Relaxed structures: amorphous Al0.6Zn0.4O0.95N0.24 on GaN

The learned potential PET-MAD made the insulator by melting and quenching. DFT then relaxed each cell, the stacks only partly.

A periodic stack with two interfaces, and hydrogen caps where the channel is cut (Al39Ga120H18N137O68Zn26), relaxed in r2SCAN:
408
Lattice="9.5674 5.5237 0 -9.5674 5.5237 0 0 0 48.386" pbc="T T T"
Ga -1.569 2.782 0.008
Ga -6.34 5.531 0.069
Ga 0.03 5.541 0.054
Ga 6.377 5.502 0.051
Ga 0.005 11.039 0.057
N 0.018 1.842 0.617
N -3.179 1.85 0.589
N -7.947 4.621 0.637
N -4.757 4.603 0.647
N -1.588 4.623 0.612
N 4.782 4.597 0.648
N -6.347 7.364 0.643
N -3.182 7.375 0.647
N 0.023 7.383 0.646
N 3.208 7.389 0.649
N 1.582 4.604 0.687
N -1.573 10.116 0.672
Ga -3.192 1.844 2.579
Ga 0.006 1.845 2.586
Ga 3.196 1.846 2.594
Ga -7.968 4.602 2.603
Ga -4.776 4.602 2.593
Ga -1.596 4.61 2.584
Ga 1.594 4.603 2.604
Ga 4.778 4.598 2.588
Ga -3.192 7.368 2.584
Ga 0.003 7.37 2.597
Ga 3.192 7.366 2.586
Ga -1.593 10.121 2.608
N 0 0 3.237
N -4.784 2.762 3.237
N -1.595 2.762 3.237
N 1.595 2.762 3.237
N 4.784 2.762 3.237
N -6.378 5.524 3.237
N -3.189 5.524 3.237
N 0 5.524 3.237
N 3.189 5.524 3.237
N 6.378 5.524 3.237
N -1.595 8.286 3.237
N 1.595 8.286 3.237
Ga 0 0 5.194
Ga -4.784 2.762 5.194
Ga -1.595 2.762 5.194
Ga 1.595 2.762 5.194
Ga 4.784 2.762 5.194
Ga -6.378 5.524 5.194
Ga -3.189 5.524 5.194
Ga 0 5.524 5.194
Ga 3.189 5.524 5.194
Ga 6.378 5.524 5.194
Ga -1.595 8.286 5.194
Ga 1.595 8.286 5.194
N -3.189 1.841 5.835
N 0 1.841 5.835
N 3.189 1.841 5.835
N -7.973 4.603 5.835
N -4.784 4.603 5.835
N -1.595 4.603 5.835
N 1.595 4.603 5.835
N 4.784 4.603 5.835
N 7.973 4.603 5.835
N -3.189 7.365 5.835
N 0 7.365 5.835
N 3.189 7.365 5.835
Ga -3.189 1.841 7.792
Ga 0 1.841 7.792
Ga 3.189 1.841 7.792
Ga -7.973 4.603 7.792
Ga -4.784 4.603 7.792
Ga -1.595 4.603 7.792
Ga 1.595 4.603 7.792
Ga 4.784 4.603 7.792
Ga 7.973 4.603 7.792
Ga -3.189 7.365 7.792
Ga 0 7.365 7.792
Ga 3.189 7.365 7.792
N 0 0 8.432
N -4.784 2.762 8.432
N -1.595 2.762 8.432
N 1.595 2.762 8.432
N 4.784 2.762 8.432
N -6.378 5.524 8.432
N -3.189 5.524 8.432
N 0 5.524 8.432
N 3.189 5.524 8.432
N 6.378 5.524 8.432
N -1.595 8.286 8.432
N 1.595 8.286 8.432
Ga 0 0 10.389
Ga -4.784 2.762 10.389
Ga -1.595 2.762 10.389
Ga 1.595 2.762 10.389
Ga 4.784 2.762 10.389
Ga -6.378 5.524 10.389
Ga -3.189 5.524 10.389
Ga 0 5.524 10.389
Ga 3.189 5.524 10.389
Ga 6.378 5.524 10.389
Ga -1.595 8.286 10.389
Ga 1.595 8.286 10.389
N -3.189 1.841 11.029
N 0 1.841 11.029
N 3.189 1.841 11.029
N -7.973 4.603 11.029
N -4.784 4.603 11.029
N -1.595 4.603 11.029
N 1.595 4.603 11.029
N 4.784 4.603 11.029
N 7.973 4.603 11.029
N -3.189 7.365 11.029
N 0 7.365 11.029
N 3.189 7.365 11.029
H -3.189 1.841 12.049
H 0 1.841 12.049
H 3.189 1.841 12.049
H -7.973 4.603 12.049
H -1.595 4.603 12.049
H 4.784 4.603 12.049
H -3.189 7.365 12.049
H 0 7.365 12.049
H 3.189 7.365 12.049
H -3.189 1.841 16.009
H 0 1.841 16.009
H 3.189 1.841 16.009
H -7.973 4.603 16.009
H -1.595 4.603 16.009
H 4.784 4.603 16.009
H -3.189 7.365 16.009
H 0 7.365 16.009
H 3.189 7.365 16.009
N -3.189 1.841 17.029
N 0 1.841 17.029
N 3.189 1.841 17.029
N -7.973 4.603 17.029
N -4.784 4.603 17.029
N -1.595 4.603 17.029
N 1.595 4.603 17.029
N 4.784 4.603 17.029
N 7.973 4.603 17.029
N -3.189 7.365 17.029
N 0 7.365 17.029
N 3.189 7.365 17.029
Ga 0 0 17.669
Ga -4.784 2.762 17.669
Ga -1.595 2.762 17.669
Ga 1.595 2.762 17.669
Ga 4.784 2.762 17.669
Ga -6.378 5.524 17.669
Ga -3.189 5.524 17.669
Ga 0 5.524 17.669
Ga 3.189 5.524 17.669
Ga 6.378 5.524 17.669
Ga -1.595 8.286 17.669
Ga 1.595 8.286 17.669
N 0 0 19.626
N -4.784 2.762 19.626
N -1.595 2.762 19.626
N 1.595 2.762 19.626
N 4.784 2.762 19.626
N -6.378 5.524 19.626
N -3.189 5.524 19.626
N 0 5.524 19.626
N 3.189 5.524 19.626
N 6.378 5.524 19.626
N -1.595 8.286 19.626
N 1.595 8.286 19.626
Ga -3.189 1.841 20.266
Ga 0 1.841 20.266
Ga 3.189 1.841 20.266
Ga -7.973 4.603 20.266
Ga -4.784 4.603 20.266
Ga -1.595 4.603 20.266
Ga 1.595 4.603 20.266
Ga 4.784 4.603 20.266
Ga 7.973 4.603 20.266
Ga -3.189 7.365 20.266
Ga 0 7.365 20.266
Ga 3.189 7.365 20.266
N -3.189 1.841 22.223
N 0 1.841 22.223
N 3.189 1.841 22.223
N -7.973 4.603 22.223
N -4.784 4.603 22.223
N -1.595 4.603 22.223
N 1.595 4.603 22.223
N 4.784 4.603 22.223
N 7.973 4.603 22.223
N -3.189 7.365 22.223
N 0 7.365 22.223
N 3.189 7.365 22.223
Ga 0 0 22.863
Ga -4.784 2.762 22.863
Ga -1.595 2.762 22.863
Ga 1.595 2.762 22.863
Ga 4.784 2.762 22.863
Ga -6.378 5.524 22.863
Ga -3.189 5.524 22.863
Ga 0 5.524 22.863
Ga 3.189 5.524 22.863
Ga 6.378 5.524 22.863
Ga -1.595 8.286 22.863
Ga 1.595 8.286 22.863
N 0 0 24.82
N -4.784 2.762 24.82
N -1.595 2.762 24.82
N 1.595 2.762 24.82
N 4.784 2.762 24.82
N -6.378 5.524 24.82
N -3.189 5.524 24.82
N 0 5.524 24.82
N 3.189 5.524 24.82
N 6.378 5.524 24.82
N -1.595 8.286 24.82
N 1.595 8.286 24.82
Ga 0.007 1.836 25.449
Ga 6.367 7.358 25.446
Ga 3.183 1.837 25.516
Ga -7.972 4.604 25.489
Ga -4.796 4.6 25.476
Ga -1.597 4.615 25.451
Ga 1.594 4.595 25.488
Ga 4.782 4.603 25.462
Ga 7.972 4.613 25.463
Ga -3.196 7.368 25.465
Ga 0.008 7.364 25.464
Ga 3.193 7.368 25.462
N -0.007 1.819 27.368
N -4.823 4.596 27.415
N -1.625 4.634 27.39
N 1.58 4.57 27.448
N 4.771 4.597 27.4
N 7.954 4.613 27.416
N 6.358 7.331 27.378
N -3.211 7.38 27.422
N 0.008 7.365 27.416
N 3.2 7.372 27.385
N 1.581 10.123 27.446
N 3.163 1.826 27.528
Ga -1.616 2.769 27.918
Ga -3.228 5.524 28.021
Ga 3.186 5.542 28.048
Ga 6.347 5.514 28.036
Ga -1.592 8.284 27.966
Ga 1.523 2.72 28.122
Ga 4.765 2.779 28.106
Ga -0.029 5.513 28.073
Ga 9.562 5.524 28.103
Ga 1.62 8.278 28.058
Ga 4.808 8.269 28.084
Ga -6.409 5.49 28.162
O -1.63 2.701 29.706
O -3.576 5.653 29.83
O 0.072 5.571 29.907
O 1.775 8.133 29.913
O -1.542 8.398 29.856
O 1.154 2.72 30.016
N -4.73 2.774 29.995
O 4.902 3.012 29.957
O 6.339 5.321 30.004
N 3.28 5.592 29.95
N 9.417 5.582 30.001
O -6.397 5.264 30.055
Zn 1.665 4.569 30.38
Al -4.802 4.576 30.549
Al -1.624 10.092 30.526
Al -0.377 1.855 30.588
Zn 0.097 7.34 30.638
Al 3.292 7.387 30.571
Al 4.674 4.618 30.721
Zn -3.23 7.4 30.658
Zn -3.088 2.004 30.855
Zn -8.069 5.269 31.124
N -1.47 1.639 32.103
O -4.435 4.597 32.249
O -1.715 9.714 32.217
O 3.403 7.656 32.282
O 4.228 4.714 32.363
O -2.712 7.229 32.47
O 0.196 7.468 32.538
O -8.834 5.623 32.946
O -1.73 4.755 33.147
Al -3.293 5.666 33.146
Al -1.301 8.214 33.229
Al -1.76 2.996 33.309
Al 8.345 5.573 33.274
Al -5.18 3.198 33.364
O 2.537 2.89 33.529
Zn 1.943 7.454 33.558
O -3.445 2.79 33.783
O -6.589 4.201 33.831
Al 3.192 4.531 33.761
Zn -0.2 5.718 33.784
Zn -5.343 7.729 34.101
O 1.735 5.566 34.237
Zn 1.227 1.776 34.325
O -0.545 9.606 34.404
Al 1.302 10.065 34.415
O 6.925 5.801 34.455
O -0.535 2.718 34.582
N -4.359 6.195 34.58
O -1.236 7.159 34.729
O 4.171 7.509 34.895
O 4.438 4.07 34.977
Al 5.94 7.201 35.246
Zn -5.945 5.439 35.419
O 1.458 8.425 35.412
Al 6.004 4.614 35.552
N -7.847 5.914 35.648
Zn -3.091 7.015 35.71
Al -0.753 8.679 36.056
O -2.604 8.803 36.141
Al -0.946 3.081 36.249
Al 3.078 8.092 36.161
O -2.745 2.991 36.312
Zn 1.116 6.101 36.405
O -5.506 3.916 36.792
O -0.328 4.647 36.769
N 5.923 5.953 36.824
O -0.561 10.246 37.123
O -0.531 1.677 37.197
Al -8.751 5.979 37.227
O 2.725 6.714 37.175
O -0.395 7.305 37.185
Al -3.837 3.979 37.275
O -3.06 5.586 37.305
Al 7.69 5.948 37.514
Al -1.299 5.888 37.568
Zn 4.218 5.719 37.884
O -7.615 6.436 38.619
Zn 3.285 2.308 38.747
O -3.641 3.667 39.09
N 3.049 4.149 39.146
O 7.435 6.463 39.19
O -1.589 5.805 39.266
O -4.613 6.756 39.363
Al -3.385 5.482 39.505
O 4.652 6.512 39.835
Al 6.105 7.485 39.844
O 0.152 10.537 39.806
Zn 1.407 4.326 40.242
Al -8.003 5.944 40.298
Al 3.977 5.014 40.546
Zn -0.399 9.036 40.646
Al -1.136 0.702 40.661
Zn -4.336 7.96 40.716
Al -1.164 5.939 40.931
O 0.405 1.604 41.109
O -2.944 5.747 41.292
O -2.521 1.908 41.386
O -0.161 4.596 41.374
O -0.429 7.425 41.425
N 5.14 4.008 41.546
O -6.814 5.499 41.502
O 8.078 4.833 41.719
O 2.589 5.221 41.68
Zn 0.738 1.892 42.932
Al -2.95 1.809 43.079
Zn -1.114 4.378 43.192
Al 4.97 4.593 43.215
Al -6.487 5.37 43.203
Zn -3.283 6.106 43.155
Al 1.966 4.859 43.263
O 5.071 6.446 43.311
Zn -0.012 7.308 43.345
Al 7.985 4.648 43.404
Zn 3.354 7.335 43.547
O -2.77 3.391 43.809
O 0.669 3.66 43.806
O 7.924 6.373 43.915
O -6.286 3.759 44.041
O -7.854 6.177 43.973
O -5.019 6.184 43.996
N -1.538 6.169 43.968
N 1.662 6.512 44.024
O 6.436 4.031 44.142
O 3.446 4.12 44.08
O -0.282 9.242 44.114
Zn -3.191 3.795 45.642
Zn 1.579 1.017 45.802
Al -6.356 3.703 45.807
Zn 0.196 3.687 45.776
Al 3.26 3.812 45.847
Al -1.618 6.444 45.758
Al -4.771 6.461 45.75
Al 1.669 6.51 45.848
Zn 7.899 6.48 45.835
Al -0.003 9.178 45.835
Al -3.143 9.187 45.88
N -3.202 5.645 46.407
N -4.75 8.286 46.36
N -1.567 8.256 46.428
N 1.619 8.37 46.421
O -1.517 2.8 46.492
N 1.777 2.793 46.472
O -4.877 3.004 46.487
O -6.219 5.461 46.471
N 2.99 5.487 46.528
O -0.021 5.714 46.477
O 0.015 10.891 46.517
O 6.552 5.291 46.602
Ga -4.785 2.765 48.348
Ga -3.192 5.547 48.327
Ga -4.766 8.289 48.341
Ga 1.635 2.788 48.358
Ga 3.189 5.541 48.351
Ga -1.586 8.275 48.372
Ga 1.623 8.297 48.372

A periodic stack with two interfaces, and hydrogen caps where the channel is cut (Al39Ga120H18N137O68Zn26), relaxed in r2SCAN:
408
Lattice="9.5674 5.5237 0 -9.5674 5.5237 0 0 0 48.1171" pbc="T T T"
Ga 1.604 2.762 0.02
Ga 3.194 5.539 0.031
Ga 1.575 8.31 0.029
Ga -0.005 11.043 0.019
Ga -1.607 2.78 0.09
Ga -0.003 5.542 0.127
N 3.201 1.85 0.649
N -7.953 4.615 0.633
N -4.802 4.626 0.623
N 4.77 4.608 0.639
N -3.189 7.378 0.595
N 3.186 7.397 0.612
N -0.016 1.836 0.651
N -3.191 1.859 0.667
N -1.618 4.643 0.667
N 1.607 4.611 0.689
N 7.965 4.64 0.656
N -0.019 7.391 0.663
Ga -0.001 1.838 2.601
Ga -7.964 4.608 2.587
Ga -4.79 4.609 2.573
Ga -1.605 4.613 2.611
Ga 1.603 4.6 2.616
Ga 4.782 4.6 2.585
Ga 7.971 4.613 2.592
Ga -6.373 7.366 2.584
Ga -3.19 7.366 2.568
Ga -0.006 7.374 2.608
Ga 3.191 7.372 2.585
Ga 6.377 7.363 2.602
N 0 0 3.237
N -4.784 2.762 3.237
N -1.595 2.762 3.237
N 1.595 2.762 3.237
N 4.784 2.762 3.237
N -6.378 5.524 3.237
N -3.189 5.524 3.237
N 0 5.524 3.237
N 3.189 5.524 3.237
N 6.378 5.524 3.237
N -1.595 8.286 3.237
N 1.595 8.286 3.237
Ga 0 0 5.194
Ga -4.784 2.762 5.194
Ga -1.595 2.762 5.194
Ga 1.595 2.762 5.194
Ga 4.784 2.762 5.194
Ga -6.378 5.524 5.194
Ga -3.189 5.524 5.194
Ga 0 5.524 5.194
Ga 3.189 5.524 5.194
Ga 6.378 5.524 5.194
Ga -1.595 8.286 5.194
Ga 1.595 8.286 5.194
N -3.189 1.841 5.834
N 0 1.841 5.834
N 3.189 1.841 5.834
N -7.973 4.603 5.834
N -4.784 4.603 5.834
N -1.595 4.603 5.834
N 1.595 4.603 5.834
N 4.784 4.603 5.834
N 7.973 4.603 5.834
N -3.189 7.365 5.834
N 0 7.365 5.834
N 3.189 7.365 5.834
Ga -3.189 1.841 7.791
Ga 0 1.841 7.791
Ga 3.189 1.841 7.791
Ga -7.973 4.603 7.791
Ga -4.784 4.603 7.791
Ga -1.595 4.603 7.791
Ga 1.595 4.603 7.791
Ga 4.784 4.603 7.791
Ga 7.973 4.603 7.791
Ga -3.189 7.365 7.791
Ga 0 7.365 7.791
Ga 3.189 7.365 7.791
N 0 0 8.432
N -4.784 2.762 8.432
N -1.595 2.762 8.432
N 1.595 2.762 8.432
N 4.784 2.762 8.432
N -6.378 5.524 8.432
N -3.189 5.524 8.432
N 0 5.524 8.432
N 3.189 5.524 8.432
N 6.378 5.524 8.432
N -1.595 8.286 8.432
N 1.595 8.286 8.432
Ga 0 0 10.389
Ga -4.784 2.762 10.389
Ga -1.595 2.762 10.389
Ga 1.595 2.762 10.389
Ga 4.784 2.762 10.389
Ga -6.378 5.524 10.389
Ga -3.189 5.524 10.389
Ga 0 5.524 10.389
Ga 3.189 5.524 10.389
Ga 6.378 5.524 10.389
Ga -1.595 8.286 10.389
Ga 1.595 8.286 10.389
N -3.189 1.841 11.029
N 0 1.841 11.029
N 3.189 1.841 11.029
N -7.973 4.603 11.029
N -4.784 4.603 11.029
N -1.595 4.603 11.029
N 1.595 4.603 11.029
N 4.784 4.603 11.029
N 7.973 4.603 11.029
N -3.189 7.365 11.029
N 0 7.365 11.029
N 3.189 7.365 11.029
H -3.189 1.841 12.049
H 0 1.841 12.049
H 3.189 1.841 12.049
H -7.973 4.603 12.049
H -1.595 4.603 12.049
H 4.784 4.603 12.049
H -3.189 7.365 12.049
H 0 7.365 12.049
H 3.189 7.365 12.049
H -3.189 1.841 16.009
H 0 1.841 16.009
H 3.189 1.841 16.009
H -7.973 4.603 16.009
H -1.595 4.603 16.009
H 4.784 4.603 16.009
H -3.189 7.365 16.009
H 0 7.365 16.009
H 3.189 7.365 16.009
N -3.189 1.841 17.029
N 0 1.841 17.029
N 3.189 1.841 17.029
N -7.973 4.603 17.029
N -4.784 4.603 17.029
N -1.595 4.603 17.029
N 1.595 4.603 17.029
N 4.784 4.603 17.029
N 7.973 4.603 17.029
N -3.189 7.365 17.029
N 0 7.365 17.029
N 3.189 7.365 17.029
Ga 0 0 17.669
Ga -4.784 2.762 17.669
Ga -1.595 2.762 17.669
Ga 1.595 2.762 17.669
Ga 4.784 2.762 17.669
Ga -6.378 5.524 17.669
Ga -3.189 5.524 17.669
Ga 0 5.524 17.669
Ga 3.189 5.524 17.669
Ga 6.378 5.524 17.669
Ga -1.595 8.286 17.669
Ga 1.595 8.286 17.669
N 0 0 19.626
N -4.784 2.762 19.626
N -1.595 2.762 19.626
N 1.595 2.762 19.626
N 4.784 2.762 19.626
N -6.378 5.524 19.626
N -3.189 5.524 19.626
N 0 5.524 19.626
N 3.189 5.524 19.626
N 6.378 5.524 19.626
N -1.595 8.286 19.626
N 1.595 8.286 19.626
Ga -3.189 1.841 20.266
Ga 0 1.841 20.266
Ga 3.189 1.841 20.266
Ga -7.973 4.603 20.266
Ga -4.784 4.603 20.266
Ga -1.595 4.603 20.266
Ga 1.595 4.603 20.266
Ga 4.784 4.603 20.266
Ga 7.973 4.603 20.266
Ga -3.189 7.365 20.266
Ga 0 7.365 20.266
Ga 3.189 7.365 20.266
N -3.189 1.841 22.223
N 0 1.841 22.223
N 3.189 1.841 22.223
N -7.973 4.603 22.223
N -4.784 4.603 22.223
N -1.595 4.603 22.223
N 1.595 4.603 22.223
N 4.784 4.603 22.223
N 7.973 4.603 22.223
N -3.189 7.365 22.223
N 0 7.365 22.223
N 3.189 7.365 22.223
Ga 0 0 22.863
Ga -4.784 2.762 22.863
Ga -1.595 2.762 22.863
Ga 1.595 2.762 22.863
Ga 4.784 2.762 22.863
Ga -6.378 5.524 22.863
Ga -3.189 5.524 22.863
Ga 0 5.524 22.863
Ga 3.189 5.524 22.863
Ga 6.378 5.524 22.863
Ga -1.595 8.286 22.863
Ga 1.595 8.286 22.863
N 0 0 24.82
N -4.784 2.762 24.82
N -1.595 2.762 24.82
N 1.595 2.762 24.82
N 4.784 2.762 24.82
N -6.378 5.524 24.82
N -3.189 5.524 24.82
N 0 5.524 24.82
N 3.189 5.524 24.82
N 6.378 5.524 24.82
N -1.595 8.286 24.82
N 1.595 8.286 24.82
Ga -3.18 1.85 25.423
Ga -1.582 4.605 25.448
Ga 4.776 4.599 25.419
Ga -3.185 7.369 25.432
Ga 0.004 1.826 25.504
Ga 3.177 1.834 25.483
Ga -4.8 4.612 25.459
Ga 1.596 4.591 25.472
Ga 0.01 7.368 25.501
Ga 3.176 7.373 25.462
Ga -1.582 10.121 25.454
Ga 1.595 10.12 25.521
N 4.773 4.586 27.349
N -3.158 1.853 27.361
N -4.801 4.603 27.415
N -1.555 4.607 27.396
N 1.614 4.574 27.424
N -3.182 7.348 27.362
N -6.394 7.352 27.424
N 3.182 7.37 27.406
N -1.607 10.08 27.391
N -0.009 1.78 27.47
N 0.015 7.354 27.486
N 1.593 10.093 27.468
Ga -3.181 5.512 27.928
Ga 6.375 5.511 27.891
Ga 4.796 8.273 27.929
Ga -1.572 2.756 28.027
Ga 3.212 5.514 27.979
Ga -4.783 8.276 27.962
Ga 0.038 5.51 28.074
Ga -1.604 8.256 28.06
Ga 1.589 2.727 28.153
Ga -6.401 5.53 28.195
Ga 1.6 8.285 28.234
Ga -0.033 10.942 28.187
O 6.206 5.565 29.715
O -4.501 2.68 29.829
O -3.178 5.52 29.818
O 3.367 5.766 29.847
O -4.647 8.12 29.799
O -1.594 3.193 29.889
O -1.905 8.201 29.912
O 0.403 5.337 29.954
N 1.478 2.669 30.076
N -6.507 5.604 30.105
N -0.195 10.635 30.077
N 1.732 8.067 30.168
Al -3.269 7.219 30.449
Al -3.18 3.838 30.528
Zn 7.613 4.618 30.529
Al 4.926 6.428 30.504
Zn 1.152 0.782 30.576
Zn 3.292 1.998 30.567
Al 0.026 3.66 30.64
Zn -6.376 3.788 30.605
Al 1.813 6.279 30.621
Zn 0.508 9.2 31.294
O -3.529 7.231 32.134
N -3.61 3.832 32.241
O -0.297 3.642 32.336
O 1.953 5.893 32.328
N 5.067 6.291 32.262
Zn 4.62 8.134 32.893
Zn 3.684 5.222 33.067
Zn -3.865 5.468 33.099
N 0.44 9.416 33.24
Zn 0.671 4.79 33.344
Zn -2.024 3.148 33.351
O -7.028 6.301 33.447
O 6.825 4.171 33.55
Al 6.221 5.888 33.689
Zn 1.433 7.581 33.664
Al -3.227 7.948 33.703
N 3.062 8.654 33.811
O -2.022 1.394 33.939
Al -7.566 4.693 33.903
O 3.72 3.487 34.133
O -1.552 7.614 34.166
Al -1.065 9.357 34.304
O -2.123 4.873 34.415
Al -6.016 7.246 34.486
O 0.66 6.063 34.714
N -4.242 6.694 34.693
O 4.894 5.827 34.888
Al -1.06 6.181 35.007
Al 4.288 4.402 35.609
Al 3.465 8.785 35.604
O -4.349 3.621 35.738
O -7.264 4.714 35.736
Al -3.405 5.216 35.735
O -1.144 9.649 35.996
O -6.374 7.289 36.314
O 5.583 3.515 36.481
O -1.769 6.002 36.586
O 2.949 4.569 36.676
O 2.889 7.605 36.779
Zn -3.363 2.498 36.98
Al -7.474 5.968 36.951
Al -4.658 7.422 36.954
O -1.426 3.28 37.118
Al 7.12 4.415 37.088
O 0.68 1.453 37.216
O -4.191 5.758 37.22
O 7.114 6.205 37.195
Al 2.246 6.018 37.357
Zn 1.641 3.294 37.546
Al -1.016 1.646 37.635
Al -1.019 4.884 37.701
O 0.711 5.139 37.73
O -6.916 5.349 38.505
Zn 3.887 8.03 38.597
O -4.859 7.637 38.757
O -2.423 9.28 38.757
N -3.834 2.863 38.902
Zn -4.98 5.372 38.861
O 2.999 6.267 38.947
O -1.297 1.678 39.403
O -1.707 5.093 39.351
O 1.862 2.874 39.484
O 0.271 7.349 39.824
Al -3.532 8.41 39.881
Al 3.392 2.211 40.039
Al 6.618 7.117 40.015
Zn -0.763 9.198 39.96
Al -3.05 4.121 40.057
O 2.72 8.678 40.117
Al -7.457 4.795 40.151
Al 1.969 7.085 40.234
Zn 0.309 1.385 40.413
Al -1.069 6.397 40.444
Zn 4.05 5.127 40.503
O -4.094 5.394 40.614
N 0.413 10.514 40.738
Zn 1.21 4.303 40.846
O 5.936 5.749 40.848
O -2.181 7.709 40.821
N 4.567 3.244 40.994
O -6.516 6.186 40.957
O -2.969 2.886 41.385
N 2.413 5.749 41.393
O -0.423 5.332 41.66
O 0.491 2.713 41.809
Al -5.188 5.584 42.044
O -5.429 4.036 42.709
Al 6.277 5.552 42.666
Zn 0.012 10.796 42.692
Zn -1.4 2.682 42.8
Al -4.272 2.797 42.847
Al 4.642 3.024 42.84
O 7.864 6.299 42.851
Al 3.025 5.649 43.086
Al 1.436 2.785 43.299
N 4.734 6.555 43.34
O -4.884 6.8 43.306
Zn -1.853 8.188 43.276
N 6.188 3.857 43.42
Al -0.116 5.633 43.35
N 3.03 3.761 43.537
O -0.182 9.28 43.84
O 1.306 1.131 43.883
O -2.972 3.315 43.948
O 0.05 3.884 44.013
O 1.522 6.211 43.974
O -1.353 6.566 43.998
Zn -4.77 6.433 45.243
Zn 4.937 6.577 45.29
Zn 6.385 3.858 45.359
Zn 3.12 3.623 45.499
Al -0.041 9.206 45.537
Al 1.561 0.914 45.59
Al -3.13 3.714 45.61
Al 1.529 6.456 45.687
Al 0.009 3.734 45.766
N 1.448 2.69 46.25
O 4.788 2.767 46.207
O -3.411 5.358 46.217
O -6.459 5.797 46.196
O -4.47 2.765 46.286
O 6.192 5.536 46.3
O 3.056 5.695 46.261
O 1.265 8.114 46.264
O -1.536 8.66 46.303
O 0.324 10.84 46.279
O -1.563 3.168 46.353
O 0.263 5.396 46.384
Ga -6.369 5.552 48.048
Ga -4.771 2.786 48.104
Ga 4.778 2.773 48.079
Ga -3.213 5.545 48.066
Ga 6.367 5.55 48.098
Ga -1.608 8.327 48.103
